Relaxed structures: P63/mmc K3Sb(0001) on F-43m BeS(111)B

4 cells of K3Sb(0001) on 12 of BeS(111)B, with [2-1-10] along [1-21]; the film is strained by −1.2% and −1.2% in the plane and +0.5% along its normal. The learned potential PET-MAD placed the film on the substrate, for up to three pairs of terminations. DFT then relaxed up to 6 Å on each side of the interface, with the rest of the substrate held and the rest of the film rigid, and the same atoms of each slab alone.

The interface (96 Be, 60 K, 96 S and 20 Sb atoms), relaxed in r2SCAN+rVV10:
272
Lattice="0 11.9161 0 -10.3196 -5.9581 0 0 0 60.48" pbc="T T F"
Be -8.599 -4.854 6.826
Be -10.222 -2.04 6.825
Be -6.973 -2.038 6.826
Be -5.159 1.104 6.826
Be -6.782 3.918 6.825
Be -3.533 3.92 6.826
Be -1.719 7.062 6.826
Be -3.342 9.877 6.825
Be -0.093 9.878 6.826
S -5.157 -0.992 6.932
S -8.598 -0.918 6.911
S -1.718 -0.918 6.911
S -10.256 1.951 6.911
S -6.941 1.952 6.912
S -3.376 1.951 6.911
S -0.061 1.952 6.912
S -8.596 4.966 6.932
S -5.158 5.04 6.911
S -1.717 4.966 6.932
S -6.816 7.909 6.911
S -3.501 7.91 6.912
Be -8.597 -0.993 9.013
Be -10.314 1.982 9.013
Be -6.881 1.982 9.014
Be -3.434 1.982 9.013
Be -0.001 1.982 9.014
Be -5.157 4.965 9.013
Be -6.874 7.94 9.013
Be -3.441 7.94 9.014
Be -1.717 10.923 9.013
Be -5.157 -0.995 9.102
Be -8.597 4.963 9.102
Be -1.718 4.963 9.102
S -10.313 0 9.746
S -6.881 0.001 9.747
S -3.434 0 9.746
S -0.001 0.001 9.747
S -8.597 2.973 9.747
S -1.718 2.973 9.747
S -6.873 5.958 9.746
S -3.441 5.959 9.747
S -5.157 8.931 9.747
S -8.596 -2.981 9.752
S -5.157 2.977 9.752
S -1.717 8.935 9.752
Be -8.6 -2.979 11.846
Be -5.16 -2.979 11.846
Be -6.88 0 11.846
Be -3.44 0 11.846
Be 0 0 11.846
Be -8.6 2.979 11.846
Be -5.16 2.979 11.846
Be -1.72 2.979 11.846
Be -6.88 5.958 11.846
Be -3.44 5.958 11.846
Be 0 5.958 11.846
Be -1.72 8.937 11.846
S -8.6 -4.965 12.548
S -6.88 -1.986 12.548
S -3.44 -1.986 12.548
S -8.6 0.993 12.548
S -5.16 0.993 12.548
S -1.72 0.993 12.548
S -6.88 3.972 12.548
S -3.44 3.972 12.548
S 0 3.972 12.548
S -5.16 6.951 12.548
S -1.72 6.951 12.548
S 0 9.93 12.548
Be -8.6 -4.965 14.655
Be -6.88 -1.986 14.655
Be -3.44 -1.986 14.655
Be -8.6 0.993 14.655
Be -5.16 0.993 14.655
Be -1.72 0.993 14.655
Be -6.88 3.972 14.655
Be -3.44 3.972 14.655
Be 0 3.972 14.655
Be -5.16 6.951 14.655
Be -1.72 6.951 14.655
Be 0 9.93 14.655
S -6.88 -3.972 15.357
S -8.6 -0.993 15.357
S -5.16 -0.993 15.357
S -1.72 -0.993 15.357
S -6.88 1.986 15.357
S -3.44 1.986 15.357
S 0 1.986 15.357
S -8.6 4.965 15.357
S -5.16 4.965 15.357
S -1.72 4.965 15.357
S -3.44 7.944 15.357
S 0 7.944 15.357
Be -6.88 -3.972 17.463
Be -8.6 -0.993 17.463
Be -5.16 -0.993 17.463
Be -1.72 -0.993 17.463
Be -6.88 1.986 17.463
Be -3.44 1.986 17.463
Be 0 1.986 17.463
Be -8.6 4.965 17.463
Be -5.16 4.965 17.463
Be -1.72 4.965 17.463
Be -3.44 7.944 17.463
Be 0 7.944 17.463
S -8.6 -2.979 18.165
S -5.16 -2.979 18.165
S -6.88 0 18.165
S -3.44 0 18.165
S 0 0 18.165
S -8.6 2.979 18.165
S -5.16 2.979 18.165
S -1.72 2.979 18.165
S -6.88 5.958 18.165
S -3.44 5.958 18.165
S 0 5.958 18.165
S -1.72 8.937 18.165
Be -8.6 -2.979 20.272
Be -5.16 -2.979 20.272
Be -6.88 0 20.272
Be -3.44 0 20.272
Be 0 0 20.272
Be -8.6 2.979 20.272
Be -5.16 2.979 20.272
Be -1.72 2.979 20.272
Be -6.88 5.958 20.272
Be -3.44 5.958 20.272
Be 0 5.958 20.272
Be -1.72 8.937 20.272
S -8.6 -4.965 20.974
S -6.88 -1.986 20.974
S -3.44 -1.986 20.974
S -8.6 0.993 20.974
S -5.16 0.993 20.974
S -1.72 0.993 20.974
S -6.88 3.972 20.974
S -3.44 3.972 20.974
S 0 3.972 20.974
S -5.16 6.951 20.974
S -1.72 6.951 20.974
S 0 9.93 20.974
Be -8.608 -4.965 23.073
Be -6.886 -1.988 23.076
Be -3.438 -1.977 23.073
Be -8.601 0.994 23.071
Be -5.151 0.992 23.074
Be -1.721 0.994 23.093
Be -6.875 3.971 23.076
Be -3.436 3.967 23.073
Be -0.008 3.965 23.074
Be -5.16 6.952 23.074
Be -1.722 6.958 23.076
Be -0.004 9.941 23.074
S -5.166 -0.996 23.749
S -8.594 4.965 23.749
S -1.723 4.972 23.749
S -10.311 -3.969 23.797
S -8.614 -0.988 23.774
S -10.311 1.997 23.774
S -6.878 1.974 23.774
S -3.448 1.994 23.796
S -5.148 4.97 23.779
S -6.884 7.933 23.779
S -3.45 7.955 23.779
S -1.723 10.914 23.797
Be -5.12 -0.971 25.83
Be -1.724 4.921 25.83
Be -8.639 4.992 25.83
Be -6.875 -3.963 25.866
Be -8.593 -0.986 25.858
Be -1.73 -0.91 25.912
Be -0.068 1.94 25.912
Be -6.89 1.992 25.858
Be -3.368 1.955 25.912
Be -5.171 4.969 25.866
Be -3.439 7.937 25.866
Be -0.001 7.935 25.859
S -5.214 -2.951 26.64
S -6.873 -0.061 26.626
S -3.464 0.006 26.611
S -8.551 3.02 26.626
S -1.707 2.998 26.611
S -10.314 5.938 26.611
S -6.878 5.901 26.64
S -3.392 5.992 26.64
S -0.06 5.983 26.626
S -8.53 -2.926 26.657
S -5.242 3.017 26.658
S -1.713 8.851 26.658
Be -6.913 -1.996 27.958
Be -6.857 3.953 27.958
Be -1.719 6.987 27.958
K -8.715 -4.965 28.988
K -3.388 -1.884 28.988
K -8.603 0.995 28.961
K -3.384 3.878 28.988
K -5.163 6.953 29.344
K -5.046 0.99 29.358
K -0.066 3.877 29.359
K -0.056 10.037 29.362
Sb -6.892 -1.974 30.357
Sb -6.886 3.962 30.356
Sb -1.71 6.958 30.357
Sb -1.723 0.997 30.693
K -8.602 0.999 32.217
K -8.743 -4.957 32.267
K -3.374 -1.859 32.268
K -3.374 3.856 32.267
K -6.883 -1.98 33.998
K -1.723 0.999 33.998
K -6.883 3.978 33.998
K -1.723 6.957 33.998
Sb -8.603 -4.959 35.793
Sb -3.443 -1.98 35.793
Sb -8.603 0.999 35.793
K -5.163 0.999 35.793
Sb -3.443 3.978 35.793
K -0.003 3.978 35.793
K -5.163 6.958 35.793
K -0.003 9.937 35.793
K -6.883 -1.98 37.588
K -1.723 0.999 37.588
K -6.883 3.978 37.588
K -1.723 6.957 37.588
K -8.603 -4.959 39.373
K -3.443 -1.98 39.373
K -8.603 0.999 39.373
K -3.443 3.978 39.373
Sb -6.883 -1.98 41.168
K -5.163 0.999 41.168
Sb -1.723 0.999 41.168
Sb -6.883 3.978 41.168
K -0.003 3.978 41.168
K -5.163 6.958 41.168
Sb -1.723 6.957 41.168
K -0.003 9.937 41.168
K -8.603 -4.959 42.963
K -3.443 -1.98 42.963
K -8.603 0.999 42.963
K -3.443 3.978 42.963
K -6.883 -1.98 44.748
K -1.723 0.999 44.748
K -6.883 3.978 44.748
K -1.723 6.957 44.748
Sb -8.603 -4.959 46.543
Sb -3.443 -1.98 46.543
Sb -8.603 0.999 46.543
K -5.163 0.999 46.543
Sb -3.443 3.978 46.543
K -0.003 3.978 46.543
K -5.163 6.958 46.543
K -0.003 9.937 46.543
K -6.883 -1.98 48.338
K -1.723 0.999 48.338
K -6.883 3.978 48.338
K -1.723 6.957 48.338
K -8.612 -4.964 50.123
K -3.453 -1.985 50.123
K -8.612 0.994 50.123
K -3.453 3.973 50.123
K -5.16 0.996 51.912
K 0 3.975 51.912
K -5.16 6.954 51.912
K 0 9.933 51.912
Sb -6.875 -1.975 51.96
Sb -1.715 1.004 51.96
Sb -6.875 3.983 51.96
Sb -1.715 6.962 51.96
K -8.601 -4.958 53.71
K -3.441 -1.979 53.71
K -8.601 1 53.71
K -3.441 3.979 53.71

The strained slab of P63/mmc K3Sb(0001) alone (60 K and 20 Sb atoms), relaxed in r2SCAN+rVV10:
80
Lattice="0 11.9161 0 -10.3196 -5.9581 0 0 0 38.4" pbc="T T F"
K -8.613 -4.936 6.648
K -3.434 -1.949 6.646
K -8.606 0.997 6.65
K -3.432 3.98 6.653
Sb -6.872 -1.97 8.403
Sb -1.714 1.009 8.41
Sb -6.869 3.99 8.404
Sb -1.707 6.967 8.399
K -10.315 -1.976 8.505
K -5.158 1.007 8.492
K -10.314 3.982 8.478
K -5.158 6.97 8.45
K -3.437 -1.978 10.248
K -8.585 1.011 10.247
K -8.589 6.949 10.249
K -3.446 3.995 10.251
K -6.882 -1.974 12.042
K -1.723 1.005 12.042
K -6.882 3.984 12.042
K -1.723 6.963 12.042
Sb -8.602 -4.953 13.837
Sb -3.442 -1.974 13.837
Sb -8.602 1.005 13.837
K -5.162 1.005 13.837
Sb -3.442 3.984 13.837
K -0.003 3.984 13.837
K -5.162 6.963 13.837
K -0.003 9.942 13.837
K -6.882 -1.974 15.632
K -1.723 1.005 15.632
K -6.882 3.984 15.632
K -1.723 6.963 15.632
K -8.602 -4.953 17.417
K -3.442 -1.974 17.417
K -8.602 1.005 17.417
K -3.442 3.984 17.417
Sb -6.882 -1.974 19.212
K -5.162 1.005 19.212
Sb -1.723 1.005 19.212
Sb -6.882 3.984 19.212
K -0.003 3.984 19.212
K -5.162 6.963 19.212
Sb -1.723 6.963 19.212
K -0.003 9.942 19.212
K -8.602 -4.953 21.007
K -3.442 -1.974 21.007
K -8.602 1.005 21.007
K -3.442 3.984 21.007
K -6.882 -1.974 22.792
K -1.723 1.005 22.792
K -6.882 3.984 22.792
K -1.723 6.963 22.792
Sb -8.602 -4.953 24.587
Sb -3.442 -1.974 24.587
Sb -8.602 1.005 24.587
K -5.162 1.005 24.587
Sb -3.442 3.984 24.587
K -0.003 3.984 24.587
K -5.162 6.963 24.587
K -0.003 9.942 24.587
K -6.882 -1.974 26.382
K -1.723 1.005 26.382
K -6.882 3.984 26.382
K -1.723 6.963 26.382
K -8.612 -4.958 28.167
K -3.452 -1.979 28.167
K -8.612 1 28.167
K -3.452 3.979 28.167
Sb -6.874 -1.969 30.003
K -5.159 1.002 29.956
Sb -1.714 1.01 30.003
Sb -6.874 3.988 30.003
K 0 3.981 29.956
K -5.159 6.96 29.956
Sb -1.714 6.968 30.003
K 0 9.939 29.956
K -8.601 -4.952 31.754
K -3.441 -1.974 31.754
K -8.601 1.005 31.754
K -3.441 3.985 31.754

The interface (96 Be, 60 K, 96 S and 20 Sb atoms), relaxed in r2SCAN+rVV10:
272
Lattice="0 11.9161 0 -10.3196 -5.9581 0 0 0 64" pbc="T T F"
S -6.86 -3.926 6.845
S -10.3 2.033 6.845
S -3.42 2.033 6.845
Be -6.873 -3.961 8.719
Be -10.312 1.997 8.719
Be -3.433 1.997 8.719
Be -10.316 -3.922 9.446
Be -8.642 -1.023 9.445
Be -5.109 -1.021 9.447
Be -6.876 2.036 9.446
Be -8.549 4.938 9.447
Be -5.202 4.935 9.445
Be -1.67 4.938 9.447
Be -3.436 7.994 9.446
Be -1.762 10.893 9.445
S -8.565 -2.999 9.73
S -10.314 0.038 9.717
S -6.875 -0.003 9.66
S -3.434 0.037 9.717
S -8.624 2.96 9.729
S -5.125 2.959 9.73
S -1.745 2.96 9.729
S -10.315 5.955 9.66
S -6.874 5.996 9.717
S -3.435 5.955 9.66
S -5.184 8.918 9.729
S -1.685 8.917 9.73
Be -8.597 -2.981 11.88
Be -10.316 -0.001 11.874
Be -6.877 -0.002 11.898
Be -3.436 -0.001 11.874
Be -8.594 2.978 11.879
Be -5.157 2.978 11.88
Be -1.714 2.978 11.879
Be -10.316 5.956 11.898
Be -6.876 5.957 11.874
Be -3.437 5.956 11.898
Be -5.154 8.936 11.879
Be -1.717 8.935 11.88
S -10.315 -1.986 12.548
S -6.875 -1.986 12.538
S -8.594 0.99 12.537
S -5.157 0.99 12.537
S -1.715 0.99 12.537
S -10.315 3.972 12.538
S -6.875 3.972 12.548
S -3.435 3.972 12.538
S -8.597 6.948 12.537
S -5.154 6.949 12.537
S -1.717 6.948 12.537
S -3.435 9.93 12.548
Be -8.6 -4.965 14.663
Be -6.88 -1.986 14.663
Be -3.44 -1.986 14.663
Be -8.6 0.993 14.663
Be -5.16 0.993 14.663
Be -1.72 0.993 14.663
Be -6.88 3.972 14.663
Be -3.44 3.972 14.663
Be 0 3.972 14.663
Be -5.16 6.951 14.663
Be -1.72 6.951 14.663
Be 0 9.93 14.663
S -6.88 -3.972 15.365
S -8.6 -0.993 15.365
S -5.16 -0.993 15.365
S -1.72 -0.993 15.365
S -6.88 1.986 15.365
S -3.44 1.986 15.365
S 0 1.986 15.365
S -8.6 4.965 15.365
S -5.16 4.965 15.365
S -1.72 4.965 15.365
S -3.44 7.944 15.365
S 0 7.944 15.365
Be -6.88 -3.972 17.472
Be -8.6 -0.993 17.472
Be -5.16 -0.993 17.472
Be -1.72 -0.993 17.472
Be -6.88 1.986 17.472
Be -3.44 1.986 17.472
Be 0 1.986 17.472
Be -8.6 4.965 17.472
Be -5.16 4.965 17.472
Be -1.72 4.965 17.472
Be -3.44 7.944 17.472
Be 0 7.944 17.472
S -8.6 -2.979 18.174
S -5.16 -2.979 18.174
S -6.88 0 18.174
S -3.44 0 18.174
S 0 0 18.174
S -8.6 2.979 18.174
S -5.16 2.979 18.174
S -1.72 2.979 18.174
S -6.88 5.958 18.174
S -3.44 5.958 18.174
S 0 5.958 18.174
S -1.72 8.937 18.174
Be -8.6 -2.979 20.28
Be -5.16 -2.979 20.28
Be -6.88 0 20.28
Be -3.44 0 20.28
Be 0 0 20.28
Be -8.6 2.979 20.28
Be -5.16 2.979 20.28
Be -1.72 2.979 20.28
Be -6.88 5.958 20.28
Be -3.44 5.958 20.28
Be 0 5.958 20.28
Be -1.72 8.937 20.28
S -8.6 -4.965 20.982
S -6.88 -1.986 20.982
S -3.44 -1.986 20.982
S -8.6 0.993 20.982
S -5.16 0.993 20.982
S -1.72 0.993 20.982
S -6.88 3.972 20.982
S -3.44 3.972 20.982
S 0 3.972 20.982
S -5.16 6.951 20.982
S -1.72 6.951 20.982
S 0 9.93 20.982
Be -8.6 -4.965 23.089
Be -6.88 -1.986 23.089
Be -3.44 -1.986 23.089
Be -8.6 0.993 23.089
Be -5.16 0.993 23.089
Be -1.72 0.993 23.089
Be -6.88 3.972 23.089
Be -3.44 3.972 23.089
Be 0 3.972 23.089
Be -5.16 6.951 23.089
Be -1.72 6.951 23.089
Be 0 9.93 23.089
S -6.88 -3.972 23.791
S -8.6 -0.993 23.791
S -5.16 -0.993 23.791
S -1.72 -0.993 23.791
S -6.88 1.986 23.791
S -3.44 1.986 23.791
S 0 1.986 23.791
S -8.6 4.965 23.791
S -5.16 4.965 23.791
S -1.72 4.965 23.791
S -3.44 7.944 23.791
S 0 7.944 23.791
Be -6.881 -3.969 25.887
Be -8.592 -0.977 25.912
Be -5.176 -0.979 25.908
Be -1.714 -0.989 25.909
Be -6.88 1.971 25.906
Be -3.441 1.986 25.89
Be -0.001 1.973 25.901
Be -8.614 4.962 25.902
Be -5.14 4.974 25.902
Be -1.726 4.979 25.907
Be -3.434 7.933 25.909
Be -0.002 7.941 25.895
S -8.61 -2.972 26.603
S -5.153 -2.969 26.599
S -6.88 0.002 26.603
S -3.446 -0.006 26.614
S -0.002 0.001 26.578
S -8.592 2.974 26.584
S -5.165 2.987 26.598
S -1.713 2.986 26.592
S -6.879 5.946 26.584
S -3.437 5.96 26.594
S -0.002 5.956 26.607
S -1.724 8.943 26.601
Be -8.223 -3.2 28.617
Be -5.551 -3.201 28.609
Be -3.453 0.477 28.63
Be -9.049 2.686 28.573
Be -4.748 2.751 28.602
Be -2.113 2.76 28.598
Be -6.876 6.398 28.585
Be -0.004 6.486 28.614
Be -1.248 8.682 28.602
Be -6.879 0.008 28.723
Be -10.314 5.953 28.676
Be -3.434 5.965 28.708
S -6.886 -1.967 29.498
S -8.564 0.961 29.527
S -5.19 1.009 29.522
S -1.692 0.99 29.484
S -10.278 4.015 29.47
S -3.43 4.001 29.498
S -8.614 6.921 29.469
S -5.142 6.939 29.473
S -1.769 6.954 29.51
K -7.288 3.279 31.546
K -1.297 4.929 31.89
K -6.859 7.802 32.02
K -0.777 11.332 32.141
K -3.437 2.065 32.453
K -7.996 -0.567 32.749
K -3.022 8.124 32.7
Sb -9.955 -3.62 33.913
Sb -4.668 -0.889 33.892
Sb -9.906 2.305 33.941
Sb -4.853 5.17 33.859
K -8.225 5.273 34.849
K -6.319 2.049 35.401
K -1.35 5.246 35.5
K -6.352 -3.499 35.562
K -1.587 -0.689 35.588
K -9.933 -3.688 37.419
K -4.773 -0.708 37.419
K -9.933 2.271 37.419
K -4.773 5.25 37.419
Sb -6.493 -3.688 39.214
K -8.213 -0.708 39.214
Sb -1.333 -0.709 39.214
Sb -6.493 2.27 39.214
K -3.053 2.271 39.214
K -8.213 5.249 39.214
Sb -1.333 5.25 39.214
K -3.053 8.229 39.214
K -9.933 -3.688 41.009
K -4.773 -0.708 41.009
K -9.933 2.271 41.009
K -4.773 5.25 41.009
K -6.493 -3.688 42.794
K -1.333 -0.709 42.794
K -6.493 2.27 42.794
K -1.333 5.25 42.794
Sb -9.933 -3.688 44.589
K -8.213 -0.708 44.589
Sb -4.773 -0.708 44.589
Sb -9.933 2.271 44.589
K -3.053 2.271 44.589
K -8.213 5.249 44.589
Sb -4.773 5.25 44.589
K -3.053 8.229 44.589
K -6.493 -3.688 46.384
K -1.333 -0.709 46.384
K -6.493 2.27 46.384
K -1.333 5.25 46.384
K -9.933 -3.688 48.169
K -4.773 -0.708 48.169
K -9.933 2.271 48.169
K -4.773 5.25 48.169
Sb -6.493 -3.688 49.964
K -8.213 -0.708 49.964
Sb -1.333 -0.709 49.964
Sb -6.493 2.27 49.964
K -3.053 2.271 49.964
K -8.213 5.249 49.964
Sb -1.333 5.25 49.964
K -3.053 8.229 49.964
K -9.933 -3.688 51.759
K -4.773 -0.708 51.759
K -9.933 2.271 51.759
K -4.773 5.25 51.759
K -6.502 -3.693 53.544
K -1.342 -0.714 53.544
K -6.502 2.265 53.544
K -1.342 5.244 53.544
K -8.21 -0.712 55.333
K -3.05 2.267 55.333
K -8.21 5.246 55.333
K -3.05 8.225 55.333
Sb -9.924 -3.683 55.38
Sb -4.764 -0.704 55.38
Sb -9.924 2.275 55.38
Sb -4.764 5.254 55.38
K -6.491 -3.687 57.131
K -1.331 -0.708 57.131
K -6.491 2.271 57.131
K -1.331 5.25 57.131
